Relaxed point defects in Ga2SiS (I-42d)

Each is one defect in a periodic cell, named by the atoms that it adds and removes. Nearby atoms may have rearranged, and its site needn't be the most stable one. Unless it was free, the lattice is the bulk crystal's, which may come from another functional.

One S vacancy (Ga24S11Si12, charge +2), relaxed in r2SCAN:
47
Lattice="2.7675 -8.3025 -5.6187 2.7675 8.3025 -5.6187 8.3025 -2.7675 5.6187" pbc="T T T"
Si 5.459 -2.782 -8.498
Ga 7.119 -1.645 -7.332
Ga 3.901 1.636 -7.321
Ga 4.182 -4.127 -7.011
S 5.555 -5.538 -5.616
Si 2.784 -2.776 -5.646
Si 8.253 -2.73 -5.595
Si 8.31 2.742 -5.615
Ga 4.113 -6.951 -4.269
Ga 12.49 -4.121 -4.274
Ga 9.608 -1.311 -4.285
Ga 4.107 4.17 -4.262
Ga 6.959 -4.16 -4.202
Ga 3.889 -1.617 -3.931
Ga 7.175 1.623 -3.9
S 5.578 -8.304 -2.875
Si 2.828 -5.553 -2.853
S 10.988 -2.759 -2.9
Si 8.304 -5.53 -2.803
Si 8.311 -0.057 -2.754
Si 2.772 0.059 -2.767
S 11.08 2.744 -2.812
S 5.515 2.842 -2.757
S 5.519 -2.827 -2.725
Ga 9.705 -9.74 -1.446
Ga 6.936 -6.879 -1.4
Ga 9.669 -4.198 -1.39
Ga 6.909 -1.353 -1.356
Ga 1.38 -1.35 -1.414
Ga 4.188 1.339 -1.367
Ga 9.675 1.358 -1.382
Ga 6.927 4.271 -1.366
Ga 4.112 -4.251 -1.339
S 8.319 -8.313 -0.024
S 2.775 -2.766 -0.008
S 8.309 -2.779 0.019
Si 5.571 0.02 0.012
Si 11.052 -0.011 0.016
S 8.287 2.788 -0.007
Ga 9.736 -6.933 1.389
Ga 6.873 -4.167 1.418
Ga 4.257 -1.39 1.375
Ga 9.717 -1.401 1.408
Ga 6.879 1.404 1.421
Si 5.544 -2.773 2.801
S 8.319 0.012 2.805
Si 8.305 -2.763 5.574

One S vacancy (Ga24S11Si12, charge -2), relaxed in r2SCAN:
47
Lattice="2.7675 -8.3025 -5.6187 2.7675 8.3025 -5.6187 8.3025 -2.7675 5.6187" pbc="T T T"
Si 5.554 -2.783 -8.512
Ga 6.477 -1.029 -7.093
Ga 4.555 0.999 -7.071
Ga 4.18 -3.982 -7.008
Si 8.066 -2.506 -5.728
Si 2.969 2.511 -5.714
S 5.577 -5.452 -5.601
S 5.537 5.487 -5.606
Si 3.016 -2.482 -5.53
Si 8.07 2.479 -5.51
Ga 4.11 -6.84 -4.264
Ga 12.478 -4.2 -4.284
Ga 9.625 -1.338 -4.291
Ga 7.023 -4.004 -4.168
Ga 4.536 -0.905 -4.215
Ga 6.572 0.893 -4.202
Ga 4.077 4.034 -4.231
S 5.528 -8.248 -2.901
S 11.042 -2.795 -2.939
Si 2.753 -5.532 -2.827
Si 8.306 -5.482 -2.775
Si 2.783 -0.028 -2.786
Si 8.309 -0.047 -2.797
S 5.497 2.743 -2.754
S 11.069 2.751 -2.794
Si 8.253 5.537 -2.799
S 5.552 -2.782 -2.685
Ga 9.702 -9.741 -1.435
Ga 6.859 -6.83 -1.406
Ga 4.16 -4.302 -1.366
Ga 9.757 -4.198 -1.379
Ga 1.402 -1.349 -1.384
Ga 9.785 1.189 -1.42
Ga 4.103 1.347 -1.361
Ga 6.753 4.314 -1.407
Ga 6.98 -1.386 -1.338
S 8.257 2.758 -0.06
S 8.388 -8.218 -0.039
Si 0.012 0.012 -0.012
Si 5.546 0.005 -0.009
S 8.242 -2.88 0.094
Ga 9.906 -6.761 1.397
Ga 4.197 -1.371 1.384
Ga 9.779 -1.427 1.406
Ga 6.836 1.41 1.416
Ga 6.679 -4.319 1.454
S 8.32 0.038 2.81

One S vacancy (Ga24S11Si12, charge +1, atomic moments summing to 0.4 μB), relaxed in r2SCAN:
47
Lattice="2.7675 -8.3025 -5.6187 2.7675 8.3025 -5.6187 8.3025 -2.7675 5.6187" pbc="T T T"
Si 5.487 -2.763 -8.491
Ga 6.94 -1.468 -7.155
Ga 4.092 1.442 -7.142
Ga 4.171 -4.103 -7.042
S 5.549 -5.52 -5.623
Si 8.243 -2.705 -5.611
Si 2.79 2.719 -5.611
Si 8.294 2.741 -5.634
Ga 4.114 -6.928 -4.256
Ga 12.488 -4.133 -4.269
Ga 9.614 -1.337 -4.252
Ga 4.094 4.167 -4.253
Ga 6.983 -4.145 -4.202
Ga 3.992 -1.506 -4.069
Ga 7.108 1.553 -3.987
S 5.551 -8.305 -2.856
S 11.018 -2.761 -2.875
Si 2.799 -5.56 -2.841
Si 8.306 -5.54 -2.806
S 5.53 -2.81 -2.756
Si 8.299 -0.05 -2.761
Si 2.78 0.041 -2.778
S 11.081 2.745 -2.813
S 5.512 2.829 -2.771
Ga 9.701 -9.743 -1.433
Ga 6.92 -6.883 -1.415
Ga 4.124 -4.237 -1.386
Ga 9.679 -4.198 -1.41
Ga 1.396 -1.352 -1.415
Ga 6.905 -1.359 -1.358
Ga 4.169 1.349 -1.373
Ga 9.695 1.322 -1.391
Ga 6.902 4.27 -1.384
S 8.313 -8.309 -0.016
Si 11.085 -5.538 -0.036
S 2.778 -2.775 -0.006
S 8.304 -2.786 0.023
Si 5.549 0.015 0.007
S 8.289 2.781 -0.025
Ga 9.753 -6.926 1.397
Ga 6.849 -4.178 1.42
Ga 4.232 -1.383 1.393
Ga 9.732 -1.395 1.415
Ga 6.874 1.399 1.404
Si 5.537 -2.769 2.804
S 8.311 0.009 2.799
Si 8.317 -2.763 5.581

One S vacancy (Ga24S11Si12, charge -1, atomic moments summing to 0.6 μB), loosely relaxed in r2SCAN:
47
Lattice="2.7675 -8.3025 -5.6187 2.7675 8.3025 -5.6187 8.3025 -2.7675 5.6187" pbc="T T T"
Si 5.52 -2.757 -8.506
Ga 6.601 -1.137 -7.054
Ga 4.175 -3.997 -7.002
Ga 4.428 1.126 -7.027
Si 8.133 -2.568 -5.688
Si 2.884 2.585 -5.669
S 5.579 -5.458 -5.605
S 5.546 5.486 -5.616
Si 2.972 -2.532 -5.53
Si 8.109 2.517 -5.527
Ga 4.135 -6.867 -4.274
Ga 12.483 -4.168 -4.299
Ga 9.633 -1.335 -4.272
Ga 4.497 -0.951 -4.28
Ga 7.021 -4.03 -4.159
Ga 6.606 0.97 -4.243
Ga 4.078 4.079 -4.228
S 5.536 -8.259 -2.873
S 11.047 -2.78 -2.909
Si 2.785 -5.558 -2.832
Si 8.311 -5.498 -2.777
Si 8.274 -0.056 -2.804
Si 2.803 -0.016 -2.79
S 11.066 2.736 -2.79
S 5.489 2.753 -2.779
Si 8.267 5.537 -2.802
S 5.54 -2.784 -2.716
Ga 9.711 -9.739 -1.439
Ga 6.88 -6.836 -1.398
Ga 4.168 -4.296 -1.375
Ga 9.736 -4.202 -1.375
Ga 1.422 -1.373 -1.405
Ga 9.717 1.226 -1.422
Ga 4.119 1.357 -1.363
Ga 6.785 4.293 -1.419
Ga 6.953 -1.395 -1.345
S 8.256 2.774 -0.051
S 8.385 -8.242 -0.022
Si 0.038 0.014 -0.038
Si 5.543 0.006 -0.01
S 8.244 -2.863 0.084
Ga 9.867 -6.812 1.409
Ga 4.204 -1.374 1.39
Ga 9.757 -1.431 1.423
Ga 6.839 1.405 1.412
Ga 6.703 -4.301 1.454
S 8.328 0.041 2.809

One Si vacancy (Ga24S12Si11, charge +4), relaxed in r2SCAN:
47
Lattice="2.7675 -8.3025 -5.6187 2.7675 8.3025 -5.6187 8.3025 -2.7675 5.6187" pbc="T T T"
Si 5.644 -2.776 -8.434
Si 5.442 2.732 -8.397
Ga 4.153 -4.025 -6.996
Ga 6.889 -1.378 -6.977
Ga 4.134 1.354 -6.969
S 5.557 -5.497 -5.643
Si 2.772 -2.711 -5.614
Si 8.27 -2.746 -5.633
S 5.524 0.002 -5.579
Si 8.322 2.746 -5.609
S 5.559 5.47 -5.603
Ga 6.964 -4.079 -4.173
Ga 4.068 -1.361 -4.175
Ga 9.602 -1.399 -4.23
Ga 6.989 1.377 -4.204
Ga 4.088 4.058 -4.227
Ga 4.443 -6.58 -3.921
Ga 12.153 -4.519 -3.907
S 5.558 -8.316 -2.828
Si 8.293 -5.502 -2.82
S 11.04 -2.789 -2.828
S 5.501 -2.742 -2.798
Si 8.311 -0.012 -2.825
Si 2.741 0.12 -2.792
S 11.096 2.729 -2.812
S 5.54 2.757 -2.817
Si 8.3 5.429 -2.841
Ga 9.329 -9.373 -1.775
Ga 1.732 -1.674 -1.701
Ga 6.957 -6.846 -1.402
Ga 4.207 -4.253 -1.43
Ga 9.628 -4.206 -1.363
Ga 6.927 -1.323 -1.422
Ga 4.202 1.339 -1.388
Ga 9.708 1.272 -1.424
Ga 6.842 4.225 -1.411
S 8.303 2.775 -0.078
S 8.326 -8.308 0.018
S 8.29 -2.755 0.005
Si 5.564 0.008 -0.018
Si 11.049 -0.043 -0.006
Ga 9.807 -6.924 1.35
Ga 6.924 -4.157 1.353
Ga 4.259 -1.386 1.367
Ga 9.668 -1.38 1.378
Ga 6.832 1.455 1.36
S 8.3 0.076 2.804

One Si vacancy (Ga24S12Si11, charge -4), loosely relaxed in r2SCAN:
47
Lattice="2.7675 -8.3025 -5.6187 2.7675 8.3025 -5.6187 8.3025 -2.7675 5.6187" pbc="T T T"
Si 5.563 -2.587 -8.589
S 8.392 -0.052 -8.312
Ga 4.138 -3.926 -7.206
Ga 4.125 1.476 -7.084
Ga 6.989 -1.485 -7.045
S 5.494 -5.407 -5.762
Si 8.32 -2.817 -5.589
S 11.048 -0.097 -5.556
S 5.503 -0.019 -5.614
Si 2.812 2.82 -5.636
Ga 3.675 -7.207 -4.745
Ga 13.035 -3.817 -4.714
Ga 6.943 -4.215 -4.243
Ga 3.954 -1.372 -4.177
Ga 9.598 -1.405 -4.159
Ga 6.952 1.372 -4.222
Ga 4.148 4.244 -4.241
Si 2.8 -5.669 -2.974
S 11.021 2.693 -2.918
Si 8.297 -5.565 -2.795
S 5.476 -2.78 -2.826
Si 8.238 -0.031 -2.797
S 5.525 2.765 -2.813
S 10.965 -2.719 -2.708
Si 2.636 -0.015 -2.692
Ga 4.1 -4.313 -1.474
Ga 9.688 1.314 -1.469
Ga 6.965 -6.969 -1.356
Ga 9.622 -4.139 -1.389
Ga 6.842 -1.308 -1.368
Ga 4.072 1.354 -1.39
Ga 6.978 4.198 -1.403
Ga 10.073 -10.201 -0.937
Ga 1.173 -0.949 -0.908
S 8.359 2.765 -0.076
Si 5.529 -5.573 -0.043
Si 11.001 -5.551 -0.03
S 8.244 -2.731 0.049
Si 5.478 0.041 0.048
S 2.918 -2.765 0.076
Ga 6.931 1.447 1.343
Ga 9.68 -6.993 1.395
Ga 9.784 -1.297 1.442
Ga 6.789 -4.222 1.458
Ga 4.339 -1.392 1.594
S 8.338 0.125 2.683
Si 5.718 -2.766 2.98

One Si vacancy (Ga24S12Si11, charge +2), relaxed in r2SCAN:
47
Lattice="2.7675 -8.3025 -5.6187 2.7675 8.3025 -5.6187 8.3025 -2.7675 5.6187" pbc="T T T"
Si 5.635 -2.8 -8.478
Si 5.422 2.774 -8.376
Ga 4.133 -3.982 -7.042
Ga 6.883 -1.442 -6.984
Ga 4.114 1.318 -7.013
S 5.545 -5.474 -5.641
Si 8.321 -2.77 -5.641
S 5.48 -0.043 -5.551
Si 2.775 2.71 -5.619
Si 8.28 2.763 -5.602
S 5.495 5.529 -5.588
Ga 12.919 -4.318 -4.646
Ga 6.961 -4.066 -4.184
Ga 9.703 -1.496 -4.194
Ga 7.012 1.29 -4.228
Ga 4.16 4.035 -4.199
Ga 3.941 -1.378 -4.053
Ga 4.417 -6.545 -3.919
S 11.257 -2.847 -2.986
S 5.55 -8.28 -2.829
Si 8.32 -5.482 -2.85
S 5.481 -2.759 -2.775
Si 8.34 -0.108 -2.845
S 5.567 2.665 -2.813
S 11.031 2.746 -2.779
Si 8.278 5.441 -2.846
Si 2.529 -0.01 -2.597
Ga 9.335 -9.395 -1.729
Ga 9.754 -4.173 -1.489
Ga 9.692 1.224 -1.45
Ga 6.957 -6.791 -1.405
Ga 4.126 -4.199 -1.377
Ga 6.944 -1.357 -1.399
Ga 4.136 1.274 -1.405
Ga 6.883 4.142 -1.407
Ga 1.014 -1.279 -1.094
S 8.364 2.737 -0.102
S 8.314 -8.284 0.03
Si 11.059 -5.468 0.001
S 8.325 -2.782 -0.005
Si 5.569 0.001 -0.024
Ga 4.231 -1.394 1.347
Ga 6.859 1.471 1.328
Ga 9.764 -6.84 1.414
Ga 6.919 -4.171 1.367
Ga 9.73 -1.405 1.43
S 8.279 0.084 2.816

One Si vacancy (Ga24S12Si11, charge -2), loosely relaxed in r2SCAN:
47
Lattice="2.7675 -8.3025 -5.6187 2.7675 8.3025 -5.6187 8.3025 -2.7675 5.6187" pbc="T T T"
Si 5.624 -2.78 -8.506
Ga 4.162 -3.972 -7.061
Ga 4.156 1.396 -7.059
Ga 6.926 -1.446 -7.018
Si 8.307 2.684 -5.653
S 5.575 -5.396 -5.639
Si 8.33 -2.774 -5.627
Si 2.795 2.745 -5.639
S 5.606 5.451 -5.564
S 5.437 -0.064 -5.529
Ga 4.162 -6.979 -4.325
Ga 6.961 -4.084 -4.193
Ga 9.72 -1.461 -4.222
Ga 7 1.273 -4.246
Ga 4.209 4.09 -4.234
Ga 3.782 -1.412 -3.932
Si 2.798 -5.616 -2.874
S 11.184 -2.823 -2.898
S 11.04 2.665 -2.928
S 5.6 -8.33 -2.797
Si 8.304 -5.503 -2.832
S 5.465 -2.762 -2.762
Si 8.337 -0.106 -2.84
S 5.576 2.671 -2.812
Si 2.358 0.023 -2.466
Ga 9.872 -9.789 -1.503
Ga 9.723 -4.176 -1.454
Ga 9.741 1.266 -1.514
Ga 6.973 -6.911 -1.42
Ga 4.106 -4.286 -1.378
Ga 6.911 -1.327 -1.388
Ga 4.071 1.321 -1.408
Ga 6.936 4.195 -1.439
Ga 0.639 -0.041 -0.569
S 8.364 -8.394 -0.059
S 8.36 2.74 -0.108
Si 11.025 -5.522 0.023
S 8.298 -2.775 -0.009
Si 5.507 0.018 -0.014
Ga 10.25 3.988 0.883
Ga 6.854 1.465 1.319
Ga 9.705 -6.983 1.386
Ga 6.854 -4.255 1.392
Ga 4.253 -1.468 1.385
Ga 9.757 -1.347 1.437
S 8.296 0.156 2.717
Si 5.593 -2.806 2.797

One Si vacancy (Ga24S12Si11, charge +3, atomic moments summing to 0.4 μB), loosely relaxed in r2SCAN:
47
Lattice="2.7675 -8.3025 -5.6187 2.7675 8.3025 -5.6187 8.3025 -2.7675 5.6187" pbc="T T T"
Si 5.656 -2.776 -8.458
Si 5.446 2.719 -8.41
Ga 4.136 -4.003 -7.028
Ga 6.899 -1.391 -6.992
Ga 4.125 1.358 -6.982
S 5.556 -5.489 -5.656
Si 8.285 -2.756 -5.644
Si 2.766 -2.712 -5.609
S 5.512 -0.013 -5.584
Si 8.311 2.732 -5.615
S 5.563 5.493 -5.631
Ga 4.134 4.09 -4.259
Ga 6.969 -4.089 -4.188
Ga 9.621 -1.408 -4.236
Ga 6.985 1.348 -4.213
Ga 12.317 -4.404 -4.08
Ga 4.039 -1.378 -4.133
Ga 4.378 -6.657 -4.012
S 11.079 -2.801 -2.863
S 5.561 -8.318 -2.847
Si 8.296 -5.503 -2.826
S 5.507 -2.758 -2.797
Si 8.322 -0.029 -2.826
S 5.54 2.743 -2.83
Si 8.309 5.428 -2.839
Si 2.697 0.056 -2.737
Ga 9.42 -9.466 -1.686
Ga 6.95 -6.845 -1.417
Ga 4.195 -4.257 -1.436
Ga 9.65 -4.207 -1.384
Ga 1.395 -1.39 -1.359
Ga 6.938 -1.334 -1.415
Ga 4.18 1.327 -1.408
Ga 9.719 1.286 -1.446
Ga 6.856 4.199 -1.423
S 8.304 2.757 -0.08
S 8.333 -8.309 0.012
S 8.301 -2.761 0.013
Si 5.566 0.01 -0.026
Si 11.056 -0.027 -0.007
Ga 9.79 -6.896 1.391
Ga 6.92 -4.186 1.365
Ga 4.268 -1.392 1.36
Ga 9.716 -1.386 1.405
Ga 6.832 1.436 1.375
S 8.329 -5.54 2.828
S 8.311 0.06 2.813

One Si vacancy (Ga24S12Si11, charge -3, atomic moments summing to 0.5 μB), loosely relaxed in r2SCAN:
47
Lattice="2.7675 -8.3025 -5.6187 2.7675 8.3025 -5.6187 8.3025 -2.7675 5.6187" pbc="T T T"
Si 5.56 -2.538 -8.613
S 8.393 -0.053 -8.324
Ga 4.113 -3.877 -7.232
Ga 4.122 1.46 -7.08
Ga 6.973 -1.463 -7.043
S 5.491 -5.371 -5.794
Si 8.298 -2.816 -5.596
S 5.481 -0.022 -5.597
Si 8.308 2.726 -5.643
Si 2.816 2.81 -5.624
S 11.026 -0.091 -5.534
Ga 13.037 -3.981 -4.91
Ga 3.763 -7.098 -4.822
Ga 6.93 -4.199 -4.232
Ga 3.934 -1.384 -4.157
Ga 6.941 1.368 -4.229
Ga 4.143 4.246 -4.235
Ga 9.575 -1.429 -4.143
Si 2.806 -5.697 -2.98
S 11.038 2.67 -2.905
Si 8.292 -5.551 -2.797
S 5.472 -2.779 -2.816
Si 8.225 -0.032 -2.806
S 5.522 2.779 -2.82
S 10.964 -2.718 -2.709
Si 2.616 -0.015 -2.67
Ga 4.134 -4.341 -1.49
Ga 9.697 1.278 -1.481
Ga 6.958 -6.954 -1.372
Ga 9.616 -4.125 -1.392
Ga 6.847 -1.306 -1.366
Ga 4.082 1.365 -1.396
Ga 6.967 4.206 -1.403
Ga 9.883 -10.146 -0.819
Ga 1.308 -1.021 -0.823
S 8.355 2.739 -0.099
Si 10.987 -5.536 -0.033
Si 5.492 0.056 0.041
S 2.953 -2.774 0.104
S 8.244 -2.726 0.052
Ga 9.699 -6.992 1.399
Ga 9.773 -1.304 1.449
Ga 6.926 1.443 1.369
Ga 6.826 -4.226 1.462
Ga 4.372 -1.368 1.599
S 8.34 0.119 2.716
Si 5.735 -2.771 2.979

One Si vacancy (Ga24S12Si11, charge +1, atomic moments summing to 0.5 μB), loosely relaxed in r2SCAN:
47
Lattice="2.7675 -8.3025 -5.6187 2.7675 8.3025 -5.6187 8.3025 -2.7675 5.6187" pbc="T T T"
Si 5.655 -2.748 -8.457
Si 5.458 2.704 -8.423
Ga 4.149 -3.959 -7.034
Ga 6.938 -1.415 -6.978
Ga 4.093 1.373 -6.997
S 5.497 -5.465 -5.643
Si 8.301 -2.774 -5.592
S 11.057 0 -5.596
Si 2.784 2.766 -5.582
Si 8.286 2.758 -5.612
S 5.557 5.523 -5.591
S 5.482 -0.027 -5.532
Ga 4.023 -7.008 -4.293
Ga 6.924 -4.123 -4.198
Ga 7.002 1.314 -4.216
Ga 4.188 4.081 -4.171
Ga 9.679 -1.501 -4.135
Ga 3.951 -1.374 -4.068
S 5.55 -8.309 -2.811
Si 8.307 -5.479 -2.825
S 5.492 -2.752 -2.778
S 11.163 -2.808 -2.843
Si 8.327 -0.071 -2.822
S 5.575 2.696 -2.781
S 11.052 2.728 -2.818
Si 8.309 5.44 -2.834
Si 2.569 0.009 -2.606
Ga 9.346 -9.391 -1.716
Ga 6.91 -6.823 -1.448
Ga 4.152 -4.255 -1.447
Ga 9.718 -4.153 -1.447
Ga 6.914 -1.318 -1.392
Ga 4.099 1.343 -1.354
Ga 9.696 1.257 -1.436
Ga 6.897 4.19 -1.375
Ga 1.12 -1.309 -1.126
S 8.409 2.797 -0.081
Si 11.039 -5.474 0.011
S 8.308 -2.745 0.016
Si 5.558 0.049 0
Ga 10.424 3.932 0.816
Ga 6.878 1.512 1.342
Ga 9.769 -6.896 1.412
Ga 6.922 -4.184 1.362
Ga 4.248 -1.362 1.396
Ga 9.742 -1.38 1.443
S 8.287 0.099 2.826

One Si vacancy (Ga24S12Si11, charge -1, atomic moments summing to 0.5 μB), loosely relaxed in r2SCAN:
47
Lattice="2.7675 -8.3025 -5.6187 2.7675 8.3025 -5.6187 8.3025 -2.7675 5.6187" pbc="T T T"
Si 5.627 -2.753 -8.522
Ga 4.153 -3.968 -7.071
Ga 4.184 1.395 -7.062
Ga 6.913 -1.443 -7.004
S 5.58 -5.396 -5.655
Si 2.793 2.738 -5.656
Si 8.31 2.685 -5.651
Si 8.32 -2.786 -5.636
S 5.599 5.491 -5.588
S 5.436 -0.063 -5.528
Ga 12.802 -4.183 -4.594
Ga 4.216 -6.991 -4.299
Ga 4.19 4.118 -4.281
Ga 6.961 -4.087 -4.193
Ga 9.699 -1.452 -4.246
Ga 6.993 1.284 -4.248
Ga 3.799 -1.422 -3.943
Si 2.817 -5.618 -2.878
S 11.195 -2.83 -2.942
S 11.069 2.677 -2.897
Si 8.334 5.442 -2.856
S 5.616 -8.346 -2.772
Si 8.305 -5.502 -2.83
S 5.482 -2.756 -2.767
Si 8.336 -0.094 -2.847
S 5.551 2.694 -2.839
Si 2.391 0.032 -2.486
Ga 9.776 -9.849 -1.501
Ga 9.744 1.27 -1.516
Ga 6.979 -6.911 -1.421
Ga 4.128 -4.27 -1.395
Ga 9.715 -4.186 -1.444
Ga 6.926 -1.322 -1.389
Ga 4.086 1.337 -1.403
Ga 6.909 4.174 -1.447
Ga 0.722 -0.102 -0.547
S 8.349 2.744 -0.107
S 8.377 -8.406 -0.05
Si 11.029 -5.523 0.019
S 8.303 -2.776 -0.002
Si 5.526 0.027 -0.018
Ga 6.861 1.452 1.347
Ga 9.724 -6.98 1.394
Ga 6.889 -4.281 1.387
Ga 4.264 -1.446 1.376
Ga 9.759 -1.354 1.428
S 8.3 0.097 2.769

One Ga vacancy (Ga23S12Si12, charge -3), loosely relaxed in r2SCAN:
47
Lattice="2.7675 -8.3025 -5.6187 2.7675 8.3025 -5.6187 8.3025 -2.7675 5.6187" pbc="T T T"
Si 5.529 -2.713 -8.469
S 8.284 -0.042 -8.371
Ga 4.193 1.523 -7.148
Ga 4.184 -4.054 -7.047
Ga 6.975 -1.468 -7.038
S 5.535 -5.475 -5.714
Si 2.809 2.783 -5.653
Si 8.308 -2.799 -5.596
S 5.525 -0.022 -5.617
S 11.039 -0.038 -5.622
Si 2.992 -7.82 -5.181
Ga 6.95 -4.223 -4.277
Ga 12.645 -3.988 -4.289
Ga 4.113 4.234 -4.262
Ga 4.036 -1.391 -4.199
Ga 9.609 -1.391 -4.207
Ga 6.976 1.369 -4.245
Si 2.905 -5.906 -3.195
S 5.497 -2.817 -2.856
Si 8.254 -5.589 -2.806
S 11.008 -2.783 -2.791
Si 8.267 -0.021 -2.795
S 5.542 2.794 -2.842
Si 2.725 -0.019 -2.734
Ga 4.008 -4.429 -1.613
Ga 6.858 -6.965 -1.421
Ga 9.64 -4.244 -1.402
Ga 6.84 -1.339 -1.409
Ga 9.703 1.331 -1.445
Ga 4.107 1.398 -1.39
Ga 6.949 4.218 -1.404
Ga 9.783 -9.87 -1.247
Ga 1.282 -1.118 -1.098
Si 5.49 -5.545 -0.077
Si 11.03 -5.575 0.009
S 8.278 -2.766 -0.002
S 2.82 -2.715 0.05
Si 5.478 0.009 0.016
S 8.333 2.775 -0.015
Ga 6.814 -4.207 1.388
Ga 9.79 -1.369 1.418
Ga 6.871 1.383 1.389
Ga 9.765 -7.025 1.471
Ga 4.21 -1.358 1.534
S 8.268 -5.545 2.765
S 8.312 0.019 2.784
Si 5.617 -2.772 2.853

One Ga vacancy (Ga23S12Si12, charge -2, atomic moments summing to 0.5 μB), relaxed in r2SCAN:
47
Lattice="2.7675 -8.3025 -5.6187 2.7675 8.3025 -5.6187 8.3025 -2.7675 5.6187" pbc="T T T"
Si 5.521 -2.714 -8.463
S 8.285 -0.058 -8.386
Ga 4.17 1.445 -7.116
Ga 4.197 -4.072 -7.039
Ga 6.974 -1.472 -7.043
S 5.53 -5.494 -5.707
Si 2.816 2.777 -5.653
Si 8.303 -2.8 -5.599
S 5.511 -0.036 -5.611
S 11.017 -0.01 -5.622
Si 2.878 -7.808 -5.175
Ga 6.952 -4.235 -4.288
Ga 4.102 4.232 -4.259
Ga 12.572 -3.992 -4.222
Ga 4.027 -1.408 -4.193
Ga 9.588 -1.38 -4.208
Ga 6.962 1.373 -4.246
Si 2.814 -5.974 -3.211
S 5.506 -2.824 -2.862
Si 8.253 -5.593 -2.815
S 10.972 -2.792 -2.769
Si 8.269 0.001 -2.793
S 5.551 2.813 -2.846
Si 2.76 0.018 -2.745
Ga 4.103 -4.492 -1.692
Ga 6.852 -6.968 -1.449
Ga 9.618 -4.262 -1.388
Ga 6.857 -1.337 -1.4
Ga 9.717 1.339 -1.436
Ga 4.136 1.424 -1.392
Ga 6.957 4.231 -1.401
Ga 9.746 -9.792 -1.284
Ga 1.41 -1.033 -1.045
Si 5.51 -5.56 -0.068
Si 11.038 -5.582 -0.001
S 8.286 -2.767 0.006
S 2.802 -2.741 0.012
Si 5.49 0.018 0.007
S 8.353 2.795 -0.004
Ga 9.761 -7.017 1.438
Ga 6.846 -4.21 1.399
Ga 9.785 -1.365 1.415
Ga 6.878 1.387 1.389
Ga 4.213 -1.363 1.503
S 8.323 -5.516 2.834
Si 5.622 -2.773 2.836
S 8.314 0.021 2.792

One interstitial S atom (Ga24S13Si12, charge -2), loosely relaxed in r2SCAN:
49
Lattice="2.7675 -8.3025 -5.6187 2.7675 8.3025 -5.6187 8.3025 -2.7675 5.6187" pbc="T T T"
Si 5.536 -0.099 -11.146
Si 5.538 -2.843 -8.315
Ga 6.954 -1.441 -7.027
Ga 4.162 1.467 -7.016
Ga 4.266 -4.067 -6.692
Si 8.358 -2.761 -5.631
S 5.554 0.01 -5.611
S 11.097 0.01 -5.566
Si 2.774 2.772 -5.612
Si 2.86 -2.69 -5.476
S 5.643 -5.493 -5.436
Ga 4.119 -6.95 -4.207
Ga 9.645 -1.367 -4.203
Ga 7.003 1.39 -4.237
Ga 4.084 4.171 -4.223
Ga 12.537 -4.237 -4.12
Ga 7.109 -4.133 -4.106
Ga 4.126 -1.279 -4.106
Si 8.448 -5.689 -2.912
Si 2.584 0.068 -2.941
S 5.539 2.828 -2.871
S 5.566 -8.298 -2.798
Si 2.798 -5.558 -2.818
S 5.557 -2.765 -2.821
S 11.101 -2.791 -2.806
Si 8.312 0.021 -2.806
Ga 3.801 1.567 -1.649
Ga 9.84 -4.436 -1.495
Ga 7.012 4.36 -1.536
Ga 6.981 -6.859 -1.437
Ga 4.185 -4.224 -1.428
Ga 1.39 -1.313 -1.398
Ga 9.707 1.334 -1.411
Ga 9.833 -9.711 -1.311
Ga 6.899 -1.185 -1.343
Si 5.13 0.152 -0.453
S 8.352 -3.134 -0.329
S 8.318 2.862 -0.125
Si 5.572 -5.545 -0.022
S 2.783 -2.776 -0.026
S 7.511 -0.636 0.879
Ga 6.605 1.452 0.873
Ga 9.572 -1.433 1.212
Ga 6.945 -4.136 1.309
Ga 4.305 -1.274 1.262
Ga 9.789 -6.904 1.422
Si 5.706 -2.616 2.698
S 8.312 -5.537 2.8
S 8.596 0.004 3.414

One interstitial S atom (Ga24S13Si12, charge -1, atomic moments summing to 0.6 μB), loosely relaxed in r2SCAN:
49
Lattice="2.7675 -8.3025 -5.6187 2.7675 8.3025 -5.6187 8.3025 -2.7675 5.6187" pbc="T T T"
Si 5.533 -0.097 -11.151
Si 5.537 2.734 -8.427
Si 5.54 -2.828 -8.331
Ga 6.944 -1.435 -7.028
Ga 4.128 1.459 -6.996
Ga 4.312 -4.102 -6.732
Si 8.345 -2.753 -5.637
S 5.543 0.01 -5.615
S 5.543 5.501 -5.64
S 5.674 -5.545 -5.461
Si 2.854 -2.732 -5.53
Ga 7.001 1.375 -4.251
Ga 4.103 -6.956 -4.201
Ga 9.657 -1.363 -4.232
Ga 4.1 -1.304 -4.152
Ga 4.084 4.185 -4.226
Ga 12.526 -4.213 -4.114
Ga 7.069 -4.118 -4.137
Si 8.376 -5.634 -2.891
S 5.526 -2.803 -2.87
Si 2.667 0.057 -2.862
S 5.564 2.835 -2.873
S 5.56 -8.309 -2.815
S 11.082 -2.782 -2.808
Si 8.328 0.016 -2.83
Ga 3.984 1.546 -1.597
Ga 9.812 -4.39 -1.49
Ga 7.001 4.38 -1.529
Ga 6.967 -6.889 -1.438
Ga 4.184 -4.253 -1.434
Ga 1.394 -1.32 -1.381
Ga 6.979 -1.344 -1.444
Ga 9.692 1.342 -1.411
Ga 9.817 -9.737 -1.323
Si 5.251 -0.046 -0.403
S 8.37 -3.037 -0.25
S 8.315 2.903 -0.148
S 8.347 -8.297 0.022
Si 5.578 -5.555 -0.024
Si 11.048 0.022 0.03
S 7.421 -0.46 0.818
Ga 6.59 1.605 0.881
Ga 6.935 -4.14 1.313
Ga 4.24 -1.345 1.307
Ga 9.786 -6.903 1.421
Ga 9.587 -1.283 1.422
Si 5.691 -2.637 2.704
S 8.317 -5.53 2.797
S 8.585 -0.012 3.372
